Relaxed structures from a DFT study of F on O's site in amorphous InGaZnO4 of low density (5.24 g/cm³)

They can include metastable forms and reference structures, such as a clean host or a free molecule. Learned potentials proposed many of the starting structures, and made any amorphous part.

A periodic cell (FGa24In24O95Zn24, charge +1), relaxed in r2SCAN:
168
Lattice="13.3354 0 0 0 13.3354 0 0 0 13.3354" pbc="T T T"
O 13.13 5.089 0.107
O 6.199 8.919 0.092
Ga 11.054 1.276 0.167
In 12.875 9.823 0.293
O 9.295 1.875 0.439
In 1.077 6.631 0.411
Ga 8.777 3.626 0.512
Zn 7.389 7.334 0.468
O 4.407 11.26 0.497
O 6.655 0.565 0.601
O 4.51 3.342 0.569
Ga 5.563 4.867 0.567
O 3.088 6.916 0.618
Zn 4.994 12.995 0.727
Zn 0.082 3.404 0.862
O 10.904 9.986 0.886
O 7.086 3.85 1.111
Ga 1.992 0.922 1.228
Zn 5.912 2.233 1.307
O 0.107 8.172 1.446
O 1.702 2.698 1.493
O 8.743 12.396 1.485
O 11.543 0.217 1.64
In 5.698 10.08 1.708
O 3.69 0.579 1.804
F 9.721 4.376 2.047
In 10.646 11.686 1.958
O 12.05 2.847 2.202
In 3.294 3.796 2.217
O 7.752 6.751 2.246
O 4.884 5.376 2.299
O 4.125 8.911 2.385
O 13.163 10.744 2.37
O 0.826 0.306 2.59
O 1.913 5.405 2.628
In 7.448 0.065 2.709
In 3.491 6.939 2.738
Ga 12.539 1.201 2.85
O 5.87 11.939 2.925
Ga 0.035 8.994 3.104
O 7.197 9.554 3.135
O 5.948 1.489 3.233
Ga 11.153 4.116 3.205
Zn 6.587 5.508 3.268
Ga 0.902 11.925 3.28
O 12.305 5.539 3.363
O 2.702 11.535 3.378
Ga 7.812 7.901 3.681
Ga 3.163 9.785 3.677
In 4.229 13.072 3.737
Ga 0.672 4.965 3.904
O 1.666 8.749 3.936
O 10.444 11.422 4
O 3.853 3.149 4.161
O 0.607 3.196 4.425
O 12.161 8.585 4.376
O 12.018 1.053 4.579
Ga 5.613 2.688 4.642
O 8.182 0.304 4.717
O 6.591 4.207 4.701
O 6.622 6.932 4.746
O 3.531 6.962 4.844
O 9.206 8.244 4.841
Zn 10.613 9.646 4.826
In 6.561 10.677 4.751
O 10.684 3.641 4.862
Zn 12.136 6.722 4.914
O 4.474 9.886 4.94
O 0.307 11.876 5.031
O 2.908 0.475 5.12
Ga 9.529 12.436 5.237
In 2.313 2.403 5.308
Zn 12.3 2.751 5.523
O 0.652 5.882 5.531
Zn 1.852 7.537 5.608
O 5.526 12.328 5.696
Ga 12.459 13.086 5.764
O 8.247 11.323 5.899
In 5.093 7.809 5.964
Zn 1.809 12.617 6.12
Ga 6.872 0.215 6.16
O 5.791 1.749 6.222
Ga 6.945 5.18 6.248
O 8.767 5.517 6.286
Ga 9.429 7.2 6.368
O 10.819 12.78 6.527
Zn 10.212 4.259 6.634
O 11.231 6.866 6.596
O 6.434 9.507 6.58
O 10.534 9.785 6.875
In 4.527 10.666 6.921
O 0.35 0.368 6.996
Zn 0.569 4.621 7.098
O 0.945 8.31 7.132
O 1.691 2.928 7.164
O 12.169 3.597 7.274
O 5.885 6.348 7.308
In 8.354 9.911 7.413
In 12.166 8.505 7.544
O 3.854 8.722 7.452
O 2.62 11.565 7.466
O 6.973 3.941 7.654
Zn 11.214 11.395 7.813
O 7.572 0.204 7.874
O 8.681 7.931 7.893
Zn 1.414 10.112 7.955
Ga 0.955 1.578 8.222
O 12.843 10.429 8.343
In 5.82 2.298 8.38
O 9.738 3.422 8.373
O 1.468 5.274 8.696
In 7.067 7.04 8.851
Ga 11.555 3.023 9.035
In 1.466 7.348 9.048
O 4.851 11.028 8.968
O 4.281 3.478 9.138
Ga 8.151 4.091 9.083
Zn 3.605 5.175 9.097
In 8.871 1.243 9.165
In 3.41 12.606 9.225
O 5.121 0.513 9.276
O 2.278 0.941 9.322
O 8.003 10.768 9.28
O 12.715 7.611 9.357
In 4.212 8.834 9.533
O 10.834 1.352 9.558
O 13.268 2.229 9.578
In 6.494 12.308 9.588
O 3.419 6.876 9.733
O 2.043 9.351 9.661
O 10.814 11.732 9.693
O 7.436 2.557 9.844
O 8.159 5.687 9.951
Zn 0.62 4.22 10.088
O 6.21 8.405 10.079
Zn 3.025 2.531 10.154
O 12.016 4.421 10.195
Zn 12.515 10.711 10.265
Ga 9.212 11.534 10.464
Zn 11.637 0.043 10.678
O 8.231 13.152 10.714
O 13.312 12.42 10.799
Ga 12.35 7.713 11.132
O 3.078 12.029 11.231
O 1.79 3.328 11.331
Zn 9.146 6.305 11.514
O 6.032 11.325 11.463
Zn 0.527 1.901 11.625
Zn 1.891 9.163 11.605
In 7.142 9.505 11.596
O 3.875 9.146 11.721
O 11.869 9.468 11.652
O 11.057 6.693 11.836
O 0.733 7.606 11.879
Ga 4.337 10.922 12.047
Ga 1.375 12.261 11.956
O 8.83 10.77 12.067
In 11.544 4.652 12.175
O 8.568 7.994 12.32
O 10.57 13.254 12.348
O 9.483 4.577 12.501
O 12.257 2.471 12.734
Zn 10.017 9.289 12.661
O 1.204 10.605 12.748
O 1.344 0.514 12.888
O 5.931 6.279 12.895
Zn 4.545 7.694 12.916
In 8.476 13.262 12.883

A periodic cell (FGa24In24O95Zn24, charge +1), relaxed in HSE06:
168
Lattice="13.3354 0 0 0 13.3354 0 0 0 13.3354" pbc="T T T"
O 13.147 5.089 0.105
O 6.192 8.919 0.11
Ga 11.049 1.289 0.169
In 12.871 9.851 0.299
O 9.296 1.912 0.43
In 1.065 6.649 0.379
Ga 8.781 3.661 0.516
Zn 7.375 7.323 0.481
O 4.442 11.264 0.478
O 6.629 0.594 0.582
O 4.497 3.358 0.601
Ga 5.545 4.879 0.584
O 3.055 6.931 0.648
Zn 4.973 13.013 0.729
Zn 0.078 3.41 0.889
O 10.905 10.033 0.861
O 7.085 3.874 1.077
Ga 1.986 0.927 1.242
Zn 5.928 2.263 1.309
O 0.082 8.171 1.41
O 1.705 2.698 1.512
O 8.697 12.447 1.453
O 11.505 0.214 1.637
In 5.686 10.082 1.713
O 3.673 0.562 1.828
In 10.566 11.705 1.927
F 9.717 4.377 2.068
O 12.05 2.836 2.222
In 3.29 3.797 2.243
O 4.875 5.391 2.311
O 7.753 6.765 2.261
O 4.133 8.908 2.4
O 13.209 10.719 2.356
O 0.797 0.287 2.568
In 7.418 0.074 2.714
O 1.932 5.389 2.678
Ga 12.514 1.177 2.846
In 3.477 6.941 2.755
O 5.852 11.956 2.926
Ga 0.048 8.977 3.076
O 7.187 9.583 3.136
O 5.974 1.527 3.225
Ga 11.147 4.101 3.222
Zn 6.562 5.552 3.302
Ga 0.902 11.916 3.275
O 12.305 5.511 3.386
O 2.695 11.52 3.384
Ga 7.812 7.93 3.676
Ga 3.163 9.774 3.685
In 4.205 13.046 3.741
Ga 0.673 4.955 3.928
O 1.674 8.719 3.906
O 10.419 11.418 3.961
O 3.855 3.144 4.173
O 12.167 8.581 4.337
O 0.62 3.196 4.463
O 12.021 1.039 4.578
Ga 5.618 2.697 4.646
O 8.178 0.293 4.707
O 6.572 4.231 4.725
O 6.617 6.981 4.737
O 9.211 8.243 4.831
Zn 10.625 9.643 4.811
In 6.547 10.687 4.754
O 10.672 3.612 4.869
Zn 12.145 6.734 4.911
O 3.546 6.988 4.853
O 4.462 9.911 4.949
O 0.313 11.88 5.023
O 2.905 0.475 5.113
Ga 9.529 12.426 5.218
In 2.325 2.398 5.321
Zn 12.297 2.738 5.525
O 0.652 5.883 5.54
Zn 1.851 7.533 5.605
O 5.535 12.333 5.701
Ga 12.466 13.079 5.761
O 8.252 11.311 5.872
In 5.109 7.81 5.973
Zn 1.81 12.616 6.124
Ga 6.873 0.228 6.155
O 5.798 1.76 6.223
Ga 6.959 5.16 6.278
O 8.771 5.523 6.292
Ga 9.432 7.207 6.36
O 10.827 12.748 6.501
Zn 10.199 4.239 6.637
O 11.233 6.893 6.589
O 6.433 9.519 6.564
O 10.544 9.777 6.868
In 4.53 10.659 6.927
O 0.351 0.372 6.988
Zn 0.574 4.606 7.102
O 0.947 8.313 7.136
O 1.708 2.913 7.17
O 12.173 3.583 7.28
O 5.925 6.357 7.309
In 8.353 9.915 7.385
O 3.89 8.717 7.46
O 2.625 11.561 7.467
In 12.171 8.507 7.553
O 6.979 3.929 7.676
Zn 11.203 11.384 7.821
O 7.569 0.242 7.868
O 8.676 7.946 7.875
Zn 1.41 10.113 7.971
Ga 0.96 1.568 8.224
In 5.832 2.287 8.392
O 9.741 3.429 8.385
O 12.836 10.421 8.358
O 1.47 5.272 8.699
In 7.09 7.05 8.852
Ga 11.556 3.012 9.036
In 1.474 7.344 9.039
O 4.849 11.032 8.958
Ga 8.158 4.086 9.098
Zn 3.586 5.151 9.097
In 8.861 1.236 9.174
O 4.302 3.464 9.152
O 8.014 10.834 9.204
In 3.422 12.596 9.223
O 5.13 0.503 9.281
O 2.288 0.92 9.307
O 12.73 7.606 9.347
O 10.816 1.349 9.547
In 4.221 8.813 9.533
O 13.266 2.208 9.572
In 6.489 12.296 9.585
O 3.421 6.869 9.709
O 2.061 9.333 9.653
O 10.799 11.733 9.7
O 7.446 2.554 9.857
O 8.164 5.69 9.944
Zn 0.629 4.197 10.079
O 6.228 8.413 10.066
Zn 3.057 2.49 10.16
O 12.026 4.388 10.214
Zn 12.501 10.729 10.277
Ga 9.189 11.527 10.453
Zn 11.607 0.04 10.683
O 8.216 13.147 10.729
O 13.294 12.431 10.836
Ga 12.371 7.714 11.118
O 3.079 12.015 11.222
O 1.809 3.308 11.311
O 6.039 11.287 11.436
Zn 9.162 6.301 11.511
Zn 0.543 1.901 11.641
Zn 1.896 9.165 11.595
In 7.133 9.468 11.623
O 3.882 9.142 11.715
O 11.892 9.455 11.66
O 11.08 6.691 11.811
O 0.756 7.585 11.844
O 8.833 10.684 12.003
Ga 4.349 10.915 12.034
Ga 1.382 12.261 11.957
In 11.566 4.664 12.178
O 8.563 7.961 12.345
O 10.529 13.288 12.349
O 9.519 4.591 12.517
Zn 10.03 9.261 12.648
O 1.192 10.602 12.733
O 12.271 2.465 12.754
In 8.449 0.033 12.875
O 1.379 0.508 12.893
O 5.901 6.283 12.908
Zn 4.521 7.695 12.937

A periodic cell (FGa24In24O95Zn24, charge -1), relaxed in r2SCAN:
168
Lattice="13.3354 0 0 0 13.3354 0 0 0 13.3354" pbc="T T T"
Ga 11.059 1.289 0.148
O 6.204 8.895 0.069
O 6.516 0.646 0.18
O 13.123 5.002 0.194
In 1.073 6.61 0.31
In 12.842 9.911 0.323
O 9.288 1.937 0.375
Ga 8.757 3.69 0.402
Zn 7.38 7.305 0.421
O 4.496 3.317 0.491
Ga 5.534 4.85 0.518
O 4.415 11.28 0.509
O 3.075 6.869 0.573
O 10.855 10.083 0.887
O 7.078 3.868 1.016
Zn 5.254 12.89 1.034
Zn 5.941 2.178 1.17
O 0.074 8.152 1.339
Ga 2.12 0.812 1.385
O 1.632 2.598 1.386
O 11.642 0.181 1.567
O 8.677 12.757 1.634
In 5.657 10.028 1.699
Zn 12.358 4.491 1.839
F 9.771 4.373 1.91
In 10.478 11.789 1.928
O 3.815 0.568 1.994
In 3.261 3.679 2.126
O 7.772 6.728 2.2
O 11.747 2.752 2.293
O 4.912 5.325 2.26
O 4.095 8.839 2.371
O 13.206 10.651 2.376
O 0.883 0.265 2.715
O 2.046 5.321 2.668
In 3.523 6.861 2.719
Ga 12.621 1.209 2.777
In 8.303 1.106 2.896
O 5.752 11.829 2.9
O 6.26 1.634 3.107
Ga 0.031 8.874 3.054
O 7.216 9.517 3.08
Zn 6.599 5.494 3.226
Ga 10.098 2.952 3.274
O 12.61 5.675 3.281
Ga 0.852 11.846 3.329
O 2.639 11.437 3.442
Ga 7.834 7.882 3.638
Ga 3.142 9.691 3.686
In 4.226 12.883 3.843
O 1.65 8.633 3.914
Ga 0.828 4.984 3.991
O 10.493 11.469 3.983
O 3.897 3.045 4.061
O 0.671 3.162 4.319
O 12.136 8.539 4.327
O 11.994 1.102 4.513
Ga 5.669 2.662 4.546
In 6.608 10.731 4.65
O 6.618 4.211 4.684
O 6.633 6.924 4.697
O 10.66 3.786 4.766
Zn 12.086 6.638 4.834
O 3.563 6.96 4.841
O 9.233 8.221 4.795
Zn 10.631 9.662 4.787
O 8.283 0.381 4.938
O 4.477 9.884 4.919
O 0.233 11.846 5.064
O 2.946 0.395 5.194
In 2.354 2.33 5.23
Zn 12.312 2.912 5.328
Ga 9.566 12.425 5.274
O 0.722 5.839 5.619
Zn 1.883 7.495 5.648
O 5.572 12.32 5.71
Ga 12.45 13.162 5.728
O 8.33 11.21 5.791
In 5.126 7.838 5.926
Zn 1.772 12.544 6.124
Ga 6.873 0.257 6.2
O 5.794 1.778 6.188
Ga 6.923 5.186 6.232
O 8.742 5.524 6.334
Ga 9.438 7.2 6.335
O 11.241 6.853 6.535
O 6.461 9.531 6.522
Zn 10.199 4.259 6.581
O 10.859 12.785 6.554
O 10.576 9.786 6.848
O 0.397 0.422 6.9
In 4.572 10.655 6.908
O 1.803 2.971 7.066
O 12.121 3.675 7.133
Zn 0.587 4.588 7.159
O 0.964 8.267 7.169
O 5.914 6.393 7.271
O 3.888 8.717 7.446
In 8.369 9.925 7.397
In 12.183 8.488 7.508
O 2.629 11.52 7.46
O 6.886 3.968 7.667
Zn 11.26 11.387 7.824
O 7.617 0.101 7.882
O 8.708 7.946 7.864
Zn 1.435 10.064 7.966
Ga 1.038 1.624 8.109
O 9.7 3.362 8.287
In 5.731 2.34 8.418
O 12.866 10.407 8.369
O 1.429 5.224 8.798
In 7.095 7.044 8.822
Ga 11.55 3.021 8.919
Ga 8.147 4.074 9.034
O 4.863 11.012 8.955
In 8.879 1.221 9.145
O 5.132 0.479 9.187
Zn 3.491 5.098 9.238
In 1.417 7.3 9.152
In 3.413 12.587 9.205
O 2.286 0.932 9.259
O 13.278 2.36 9.298
O 4.19 3.408 9.316
O 12.652 7.605 9.348
O 8.037 10.733 9.292
In 4.201 8.811 9.534
O 10.843 1.371 9.555
In 6.513 12.293 9.573
O 2.042 9.317 9.67
O 10.83 11.74 9.702
O 7.428 2.545 9.799
O 3.407 6.853 9.761
O 8.207 5.683 9.888
Zn 0.539 4.063 10.136
O 11.939 4.412 10.128
O 6.207 8.372 10.068
Zn 2.872 2.435 10.304
Zn 12.51 10.725 10.292
Ga 9.232 11.553 10.487
Zn 11.683 0.126 10.718
O 8.23 13.149 10.686
O 13.283 12.412 10.863
Ga 12.34 7.694 11.135
O 3.051 12.027 11.204
O 6.027 11.295 11.425
O 1.773 3.425 11.461
Zn 9.218 6.305 11.455
Zn 1.881 9.212 11.614
In 7.14 9.496 11.569
O 3.87 9.18 11.724
O 11.868 9.441 11.681
O 0.783 7.542 11.751
O 11.124 6.617 11.88
Ga 1.372 12.341 11.989
In 11.57 4.517 12.134
O 8.816 10.756 12.07
Ga 4.337 10.979 12.065
O 8.592 7.973 12.285
O 10.504 13.261 12.348
O 9.48 4.563 12.367
O 12.184 2.499 12.709
Zn 10.009 9.301 12.666
O 1.179 10.632 12.738
In 8.399 0.033 12.887
Zn 0.828 2.567 12.879
O 5.904 6.271 12.851
Zn 4.525 7.691 12.874
O 1.46 0.475 13.056

A periodic cell (FGa24In24O95Zn24, charge -1), relaxed in HSE06:
168
Lattice="13.3354 0 0 0 13.3354 0 0 0 13.3354" pbc="T T T"
O 6.49 0.657 0.146
Ga 11.052 1.306 0.15
O 6.195 8.897 0.091
O 13.12 5.034 0.194
In 1.057 6.637 0.292
In 12.833 9.922 0.321
O 9.289 1.969 0.37
Ga 8.766 3.719 0.403
Zn 7.366 7.299 0.436
O 4.488 3.336 0.511
Ga 5.524 4.862 0.527
O 4.452 11.282 0.495
O 3.042 6.883 0.601
O 10.851 10.125 0.858
O 7.078 3.886 0.965
Zn 5.963 2.201 1.138
Zn 5.255 12.902 1.06
O 0.052 8.159 1.32
Ga 2.12 0.806 1.398
O 1.654 2.591 1.388
O 11.601 0.182 1.566
O 8.654 12.8 1.61
In 5.641 10.028 1.712
Zn 12.395 4.48 1.841
F 9.76 4.378 1.926
In 10.423 11.8 1.906
O 3.801 0.541 2.024
In 3.264 3.674 2.14
O 7.778 6.742 2.215
O 11.761 2.75 2.31
O 4.916 5.342 2.266
O 4.097 8.833 2.388
O 13.221 10.638 2.365
O 0.854 0.244 2.688
O 2.08 5.301 2.72
In 3.522 6.857 2.73
Ga 12.595 1.182 2.775
In 8.316 1.12 2.911
O 5.73 11.828 2.911
Ga 0.032 8.871 3.035
O 6.3 1.69 3.082
O 7.205 9.54 3.084
Ga 10.113 2.952 3.275
Zn 6.583 5.532 3.257
O 12.632 5.645 3.301
Ga 0.842 11.838 3.325
O 2.62 11.414 3.439
Ga 7.831 7.908 3.637
Ga 3.134 9.673 3.698
O 1.639 8.621 3.903
O 10.457 11.461 3.95
In 4.189 12.838 3.855
Ga 0.846 4.975 4.02
O 3.904 3.034 4.062
O 12.128 8.533 4.29
O 0.7 3.163 4.361
O 12.003 1.094 4.516
Ga 5.681 2.671 4.537
O 6.599 4.234 4.707
O 6.624 6.967 4.69
In 6.59 10.739 4.654
O 10.653 3.765 4.78
Zn 12.093 6.648 4.825
O 3.572 7 4.843
O 9.229 8.221 4.795
Zn 10.634 9.655 4.776
O 8.283 0.376 4.934
O 4.455 9.914 4.93
O 0.23 11.852 5.056
O 2.925 0.387 5.181
In 2.382 2.328 5.245
Zn 12.316 2.909 5.325
Ga 9.56 12.413 5.259
O 0.736 5.835 5.636
Zn 1.876 7.495 5.645
O 5.572 12.324 5.716
Ga 12.451 13.16 5.732
O 8.317 11.215 5.78
In 5.139 7.836 5.937
Zn 1.764 12.539 6.134
Ga 6.87 0.268 6.191
O 5.795 1.787 6.175
Ga 6.934 5.161 6.265
O 8.745 5.526 6.34
Ga 9.439 7.201 6.331
O 11.243 6.876 6.527
O 6.455 9.536 6.5
O 10.86 12.757 6.531
Zn 10.193 4.245 6.59
O 10.58 9.776 6.844
O 0.385 0.4 6.92
In 4.57 10.647 6.914
O 1.817 2.943 7.075
O 12.124 3.666 7.138
Zn 0.597 4.566 7.166
O 0.962 8.274 7.171
O 5.943 6.393 7.275
In 8.362 9.92 7.363
In 12.185 8.486 7.519
O 3.926 8.712 7.458
O 2.63 11.515 7.466
O 6.893 3.95 7.69
O 8.698 7.956 7.849
Zn 11.247 11.376 7.828
O 7.587 0.172 7.887
Zn 1.424 10.069 7.986
Ga 1.043 1.603 8.115
O 9.702 3.375 8.305
In 5.753 2.322 8.437
O 12.854 10.395 8.383
O 1.439 5.219 8.801
In 7.109 7.054 8.824
Ga 11.552 3.015 8.92
O 4.862 11.024 8.942
Ga 8.152 4.076 9.053
In 1.432 7.295 9.131
O 5.131 0.479 9.213
In 8.87 1.225 9.16
Zn 3.487 5.082 9.232
O 8.04 10.8 9.205
In 3.42 12.58 9.207
O 2.294 0.914 9.258
O 13.275 2.343 9.285
O 4.218 3.4 9.319
O 12.675 7.596 9.338
O 10.829 1.365 9.535
In 4.21 8.796 9.538
In 6.506 12.291 9.569
O 3.411 6.849 9.737
O 2.06 9.299 9.664
O 10.816 11.743 9.704
O 7.441 2.552 9.824
O 8.205 5.691 9.884
Zn 0.555 4.034 10.128
O 11.956 4.382 10.145
O 6.223 8.385 10.055
Zn 2.919 2.405 10.308
Zn 12.492 10.739 10.302
Ga 9.205 11.545 10.458
Zn 11.659 0.123 10.716
O 8.219 13.144 10.689
O 13.27 12.418 10.886
Ga 12.357 7.695 11.12
O 3.049 12.012 11.199
O 1.788 3.386 11.446
O 6.032 11.263 11.397
Zn 9.23 6.305 11.455
Zn 1.888 9.217 11.605
In 7.125 9.466 11.6
O 0.791 7.546 11.743
O 3.877 9.18 11.722
O 11.879 9.429 11.682
O 11.142 6.615 11.849
O 8.816 10.685 11.998
Ga 1.373 12.336 11.989
In 11.589 4.526 12.135
Ga 4.349 10.978 12.057
O 8.583 7.949 12.308
O 10.472 13.301 12.344
O 9.513 4.576 12.38
Zn 10.016 9.282 12.65
O 12.193 2.513 12.741
O 1.161 10.629 12.728
In 8.384 0.115 12.872
Zn 0.851 2.53 12.869
O 5.877 6.281 12.861
Zn 4.501 7.694 12.896
O 1.486 0.461 13.062
